Relaxed surfaces of Cr5Mn2SbO12 (P-3m1)

Miller indices refer to the conventional cell with roughly a = 5.9 Å, c = 14.2 Å. A slab's termination, or an adsorbate's site, needn't be the most stable one. Unless it was free, the lattice is the bulk crystal's, which may come from another functional.

A (0001) slab (20 Cr, 8 Mn, 48 O and 4 Sb atoms), relaxed in r2SCAN with the first 28 atoms held:
80
Lattice="5.9334 0 0 0 10.2472 0 0 0 27.6301" pbc="T T F"
Sb 2.965 1.708 11.59
Sb 5.931 6.832 11.59
O 2.966 0.011 12.563
O 1.497 2.561 12.563
O 4.436 2.559 12.561
O 5.933 5.135 12.563
O 1.469 7.683 12.561
O 4.464 7.685 12.563
O 5.933 0.009 12.651
O 2.966 5.133 12.651
Cr 0 1.721 13.607
Cr 1.487 4.277 13.611
Cr 4.445 4.276 13.61
Cr 2.967 6.845 13.607
Cr 1.478 9.4 13.61
Cr 4.453 9.401 13.611
O 5.933 3.439 14.616
O 2.966 8.562 14.616
O 1.317 0.768 14.763
O 4.616 0.769 14.764
O 2.966 3.605 14.771
O 1.649 5.893 14.764
O 4.284 5.891 14.763
O 0 8.728 14.771
Mn 2.966 1.709 15.427
Mn 5.933 6.833 15.427
Cr 2.967 5.121 16.04
Cr 0 10.245 16.04
Mn 2.876 5.101 7.463
Mn 5.843 10.225 7.463
O 0.034 1.723 7.913
O 1.35 4.187 7.868
O 4.431 4.293 7.915
O 3.001 6.847 7.913
O 4.317 9.311 7.868
O 1.464 9.417 7.915
O 2.953 1.7 8.012
O 5.92 6.823 8.012
Cr 1.439 2.563 8.915
Cr 4.431 2.58 8.894
Cr 5.895 5.106 8.916
Cr 1.465 7.704 8.894
Cr 4.406 7.687 8.915
Cr 2.929 10.23 8.916
O 5.92 3.426 9.844
O 2.954 8.55 9.844
O 4.246 0.963 10.141
O 1.28 6.086 10.141
O 1.663 0.961 10.177
O 2.955 3.199 10.151
O 4.63 6.085 10.177
O 5.922 8.323 10.151
Mn 5.916 0.005 10.686
Mn 2.95 5.129 10.686
Mn 0 3.411 16.658
Mn 2.966 8.535 16.658
O 0 1.522 17.29
O 1.644 4.355 17.288
O 4.289 4.355 17.288
O 2.967 6.645 17.29
O 1.322 9.479 17.288
O 4.611 9.479 17.288
O 2.967 1.695 17.443
O 0 6.818 17.443
Cr 1.469 0.84 18.471
Cr 4.464 0.84 18.471
Cr 2.967 3.426 18.473
Cr 1.498 5.964 18.471
Cr 4.435 5.964 18.471
Cr 0 8.55 18.473
O 2.967 5.117 19.396
O 0 10.241 19.396
O 1.478 2.559 19.471
O 4.455 2.559 19.471
O 0 5.121 19.463
O 1.488 7.683 19.471
O 4.445 7.683 19.471
O 2.967 10.244 19.463
Sb 0 3.414 20.456
Sb 2.967 8.537 20.456

A (10-10) slab (20 Cr, 8 Mn, 48 O and 4 Sb atoms), relaxed in r2SCAN:
80
Lattice="5.9334 0 0 0 14.2521 0 0 0 24.5297" pbc="T T F"
O 1.47 3.594 7.238
O 4.399 3.555 7.265
Cr 4.522 13.838 7.466
O 5.887 12.814 7.581
Cr 5.906 4.478 8.044
Mn 2.952 6.551 8.119
O 2.969 8.495 8.121
O 3.031 13.211 8.055
Sb 2.912 2.73 8.157
O 0 8.411 8.177
O 4.234 1.151 8.636
O 1.724 1.288 8.811
O 1.297 5.785 8.891
O 4.61 5.794 8.896
Cr 1.491 9.412 8.925
Cr 4.445 9.414 8.926
Mn 0.025 12.48 9.48
Mn 5.915 1.671 9.648
Cr 5.928 7.093 9.633
O 0.004 10.49 9.694
O 2.966 10.559 9.695
Cr 2.897 14.228 9.681
O 2.976 3.653 9.85
O 5.921 3.689 9.758
O 1.301 8.351 10.489
O 4.631 8.356 10.491
Cr 1.472 4.695 10.59
Cr 4.455 4.701 10.594
O 4.281 13.006 10.645
O 1.631 13.005 10.657
O 0 5.871 11.197
O 2.987 0.908 11.395
O 2.961 5.723 11.4
Cr 0.002 9.57 11.421
Sb 2.973 11.595 11.375
Mn 2.966 7.744 11.45
O 0.003 1.238 11.622
O 1.521 10.567 12.226
O 4.419 10.568 12.23
Cr 1.495 0.01 12.275
O 1.453 3.686 12.3
O 4.488 3.687 12.304
Cr 4.462 14.244 12.254
O 2.97 13.016 12.907
Cr 2.969 4.684 13.109
Mn -0.001 6.511 13.079
O 5.927 8.531 13.13
O 0.02 13.346 13.135
Sb 0.006 2.659 13.155
O 2.967 8.383 13.333
O 1.314 1.248 13.884
O 4.598 1.249 13.873
Cr 1.488 9.553 13.936
Cr 4.438 9.559 13.94
O 1.664 5.899 14.039
O 4.268 5.904 14.041
O 0.009 10.602 14.68
Cr 5.864 0.026 14.848
O -0.001 3.695 14.834
O 2.971 3.765 14.836
O 2.954 10.566 14.772
Cr 2.962 7.161 14.897
Mn 2.948 12.584 14.882
Mn 2.992 1.774 15.048
Cr 1.478 4.84 15.604
Cr 4.457 4.842 15.605
O 1.643 8.46 15.633
O 4.263 8.47 15.639
O 4.691 12.966 15.719
O 1.267 13.103 15.894
O 0.002 5.759 16.409
O 2.966 5.843 16.352
Mn 5.918 7.703 16.411
Sb 5.879 11.524 16.373
O 0.063 1.041 16.476
Cr 2.939 9.776 16.486
O 2.914 1.446 16.948
Cr 1.555 0.416 17.065
O 1.431 10.699 17.265
O 4.437 10.66 17.292

A (01-12) slab (40 Cr, 16 Mn, 96 O and 8 Sb atoms, net moment 0.5 μB), relaxed in r2SCAN with the first 87 atoms held:
160
Lattice="5.9334 0 0 0 17.5544 0 0 0 31.9507" pbc="T T F"
Cr 0 8.787 11.321
O 4.436 16.088 11.348
O 1.317 10.282 11.42
O 4.616 10.282 11.419
O 1.497 16.088 11.351
O 0.02 4.74 12.146
O 2.976 5.106 12.144
Mn 2.955 1.554 12.34
Mn 2.966 13.265 12.331
Sb 2.965 7.157 12.509
O 1.287 2.56 12.79
O 4.63 2.559 12.799
O 2.966 8.938 13.319
O 5.933 9.01 13.269
O 0 11.623 13.272
O 5.933 14.934 13.262
O 5.933 0.036 13.44
Cr 1.5 4.479 13.377
Cr 4.467 4.494 13.382
Cr 1.478 10.289 13.405
Cr 4.453 10.289 13.403
Cr 1.487 16.239 13.356
Cr 4.445 16.239 13.355
O 2.966 11.595 13.497
O 2.966 14.905 13.487
O 2.966 17.518 13.49
O 1.663 6.414 13.96
O 4.253 6.414 13.969
Sb 5.931 1.817 14.25
Mn 5.921 7.42 14.419
Mn 5.933 13.263 14.428
O 0.01 3.868 14.615
O 2.986 4.234 14.613
O 1.649 16.246 15.341
O 4.284 16.246 15.339
Cr 2.967 0.187 15.438
O 1.469 10.44 15.411
O 4.464 10.44 15.408
O 1.469 1.525 15.508
O 4.464 1.525 15.511
Cr 2.945 5.983 15.46
Cr 2.967 11.778 15.481
Cr 2.967 14.76 15.46
O 1.649 13.273 15.578
O 4.284 13.274 15.58
O 2.986 7.731 16.306
O 0.01 8.098 16.304
Mn 5.921 4.546 16.5
Mn 5.933 16.256 16.491
Sb 5.931 10.148 16.669
O 4.253 5.551 16.95
O 1.663 5.551 16.959
O 2.966 0.371 17.422
O 2.966 12.002 17.429
O 2.966 14.615 17.432
Cr 1.478 1.676 17.514
Cr 4.453 1.676 17.516
Cr 1.5 7.486 17.542
Cr 4.467 7.471 17.537
O 5.933 11.929 17.479
O 0 0.342 17.647
O 2.966 3.028 17.6
O 5.933 2.955 17.65
Cr 1.487 13.281 17.563
Cr 4.445 13.28 17.564
O 5.933 14.586 17.657
O 1.287 9.405 18.129
O 4.63 9.406 18.12
Sb 2.965 4.808 18.41
Mn 2.955 10.411 18.579
Mn 2.966 16.255 18.588
O 2.976 6.859 18.775
O 0.02 7.225 18.773
O 1.317 1.683 19.499
O 4.616 1.683 19.5
Cr 0 0.197 19.619
Cr 0 3.178 19.598
Cr 5.911 8.974 19.619
O 1.497 13.432 19.568
O 4.436 13.431 19.571
Cr 0 14.769 19.641
O 1.497 4.516 19.671
O 4.436 4.516 19.668
O 1.317 16.265 19.739
O 4.616 16.265 19.738
O 0.02 10.722 20.465
O 2.976 11.089 20.463
Cr 2.806 0.217 7.19
O 2.996 1.88 7.901
O 0.004 1.942 7.993
Sb 5.903 4.184 8.326
O 1.64 17.132 8.63
O 4.263 17.119 8.644
O 2.969 6.094 9.008
O 0.002 6.029 9.094
Cr 4.48 1.529 9.16
Cr 1.47 1.563 9.162
O 2.968 8.569 9.201
O 2.966 12.056 9.202
O 2.96 14.63 9.245
O 5.93 12.015 9.313
Cr 1.512 7.333 9.375
Cr 4.424 7.334 9.378
O 0.001 8.556 9.409
Cr 1.482 13.235 9.352
Cr 4.447 13.238 9.352
O 0 14.597 9.382
Mn 5.909 16.672 9.688
O 4.608 3.447 9.777
O 1.285 3.452 9.771
Sb 2.966 16.413 10.042
Mn 2.966 10.286 10.119
Mn 2.942 4.577 10.186
O 2.963 0.897 10.443
O 0.021 1.18 10.43
O 1.305 13.254 11.24
O 4.628 13.255 11.24
Cr 5.91 3.014 11.303
O 1.47 7.404 11.289
O 4.464 7.404 11.292
Cr 5.933 11.708 11.277
Cr 0.001 14.681 11.345
Mn 2.966 1.694 20.608
Mn 2.977 7.584 20.667
Sb 2.966 13.123 20.872
O 1.291 8.543 21.08
O 4.659 8.555 21.078
O 0.003 0.091 21.608
O 0.001 3.325 21.603
O 0.002 15.002 21.626
O 2.969 0.032 21.717
O 2.967 3.349 21.74
Cr 1.469 4.65 21.659
Cr 4.465 4.649 21.658
Cr 1.517 10.494 21.712
O 2.975 14.928 21.653
Cr 1.484 16.282 21.734
Cr 4.455 16.282 21.735
O 2.969 5.932 21.78
Cr 4.472 10.576 21.779
O 0 5.993 21.853
O 1.664 12.397 22.208
O 4.386 12.388 22.162
Sb 5.932 7.955 22.576
O 3.141 9.946 22.677
Mn 0.06 13.354 22.668
O 0.03 9.909 22.943
Mn 0.001 1.555 22.971
Cr 2.968 0.065 23.619
Cr 2.967 3.086 23.603
Cr 2.968 6.191 23.641
O 1.599 16.556 23.632
O 4.342 16.562 23.632
O 1.728 1.698 23.744
O 4.207 1.699 23.744
O 1.682 4.639 23.681
O 4.253 4.637 23.68
O 1.373 7.297 23.817
O 4.57 7.287 23.824
Mn 0.001 5.607 24.154

A (11-22) slab (40 Cr, 16 Mn, 96 O and 8 Sb atoms), relaxed in r2SCAN with the first 76 atoms held:
160
Lattice="10.2472 0 0 -0.0015 15.4378 0 0 0 27.9089" pbc="T T F"
O 0.964 13.65 11.447
O 9.475 5.983 11.453
Mn 5.117 10.384 11.486
O 3.44 2.984 11.631
O 8.73 3.126 11.69
Cr 0.843 7.109 11.746
Cr 5.968 7.114 11.739
O 7.042 10.883 11.717
O 1.706 11.155 11.841
Mn 6.834 3.733 11.943
O 7.685 8.085 12.133
O 2.563 0.513 12.225
O 7.684 0.522 12.198
Cr -0.001 4.298 12.179
O 2.559 8.073 12.159
Cr -0.001 12.026 12.158
Mn 3.412 4.864 12.414
Cr 4.279 1.485 12.618
Cr 9.402 1.487 12.609
O 8.538 12.864 12.552
O 1.516 5.47 12.666
O 6.805 5.613 12.725
O 3.202 13.144 12.658
Mn 5.128 13.66 12.849
O 0.769 2.613 12.904
O 9.288 10.396 12.897
Cr 8.523 6.545 13.114
O 5.894 2.486 13.21
O 4.157 10.246 13.243
Sb 1.708 14.488 13.205
O 10.235 7.427 13.481
O 5.11 7.509 13.515
O 5.134 0.029 13.614
Cr 2.554 11.445 13.566
Cr 7.69 11.436 13.562
O 0.011 15.386 13.58
O 0.957 12.649 13.835
O 9.476 4.971 13.886
Sb 3.413 8.407 13.887
Cr 6.846 0.912 13.982
O 4.352 4.843 14.191
Mn 10.24 9.244 14.225
O 6.087 12.51 14.186
O 8.564 1.844 14.369
O 3.606 1.986 14.429
Cr 0.844 5.974 14.478
Cr 5.967 5.969 14.485
O 1.919 9.743 14.456
O 6.83 10.015 14.58
Mn 1.71 2.593 14.681
Cr 5.123 3.158 14.917
O 2.562 6.945 14.872
O 7.683 6.933 14.897
Cr 5.122 10.885 14.897
O 2.559 14.82 14.937
O 7.685 14.811 14.964
Mn 8.535 3.724 15.152
Cr 4.278 0.346 15.348
O 3.414 11.724 15.291
Cr 9.403 0.344 15.356
O 6.64 4.33 15.405
O 8.326 12.004 15.397
O 1.682 4.473 15.464
O 5.893 1.473 15.643
O 4.164 9.256 15.636
Mn 0.004 12.519 15.588
O 0.77 1.346 15.949
Cr 3.4 5.404 15.853
Sb 6.832 13.348 15.944
O 9.281 9.106 15.982
O 5.112 6.287 16.219
O 10.233 6.369 16.253
Cr 2.567 10.296 16.301
Cr 7.678 10.305 16.305
O 5.135 14.246 16.319
O 0.009 14.327 16.353
Cr 4.563 3.712 7.308
O 5.991 4.758 7.651
O 5.251 2.274 8.098
Cr 6.92 3.26 8.671
O 4.402 7.205 8.725
O 3.62 4.317 8.769
O 8.59 4.191 8.951
Cr 6.038 8.232 9.175
O 7.831 1.708 9.346
Cr 5.156 5.502 9.33
Mn 1.856 4.838 9.435
O 7.554 9.247 9.439
O 2.596 1.739 9.53
Mn 8.596 5.997 9.722
Cr 4.24 2.499 9.867
Cr 9.325 2.702 9.944
O 6.69 6.612 9.888
O 8.338 14.141 9.894
O 5.9 3.819 10.149
O 1.769 6.637 10.065
O 4.052 11.54 10.303
Mn 10.109 14.76 10.257
O 0.743 3.64 10.446
Cr 3.402 7.532 10.397
Sb 6.825 0.06 10.458
O 9.282 11.39 10.517
O 5.084 8.549 10.746
O 10.234 1.183 10.815
O 10.149 8.526 10.761
O 5.103 1.087 10.885
Cr 2.705 12.392 10.947
Cr 7.743 12.584 10.909
O 4.396 6.065 11.095
Sb 8.592 9.563 11.09
Cr 1.756 2.026 11.183
O 6.153 13.733 11.179
Sb 8.508 7.289 16.626
O 6.004 11.572 16.56
O 4.344 3.849 16.651
Cr 1.742 15.201 16.795
O 9.524 3.677 16.899
Mn 5.11 8.124 16.927
O 0.937 11.285 16.866
O 3.391 0.782 17.026
Mn 4.08 12.63 17.081
O 8.734 0.867 17.178
Cr 0.842 4.782 17.155
O 7.037 8.607 17.186
Cr 5.975 4.82 17.274
Mn 6.895 1.513 17.35
O 1.76 8.789 17.379
O 7.684 5.812 17.617
O 2.496 5.872 17.59
O 2.438 13.574 17.591
O 7.69 13.871 17.591
Cr 0.007 1.941 17.716
Mn 3.401 2.513 17.742
Cr 0.04 9.778 17.681
O 8.579 10.606 18.019
O 3.28 10.883 18.018
Cr 9.409 14.511 18.016
O 1.566 3.191 18.135
O 6.906 3.322 18.097
O 0.679 0.251 18.368
Cr 8.562 4.206 18.449
O 9.244 8.093 18.375
Mn 0.793 7.206 18.47
O 4.338 8.082 18.757
O 0.027 5.24 18.899
Cr 7.639 9.276 18.919
O 9.996 13.076 18.861
O 5.113 5.311 19.004
Cr 2.65 9.296 19.047
Sb 1.565 12.299 18.953
O 6.074 10.319 19.106
Sb 3.422 6.059 19.329
O 0.978 10.238 19.31
O 9.555 2.826 19.391
Cr 0.907 3.843 19.775
O 2.187 7.47 19.891
Cr 5.236 9.118 19.979
O 2.541 4.661 20.309
O 6.618 8.269 20.402
O 3.867 9.65 20.728
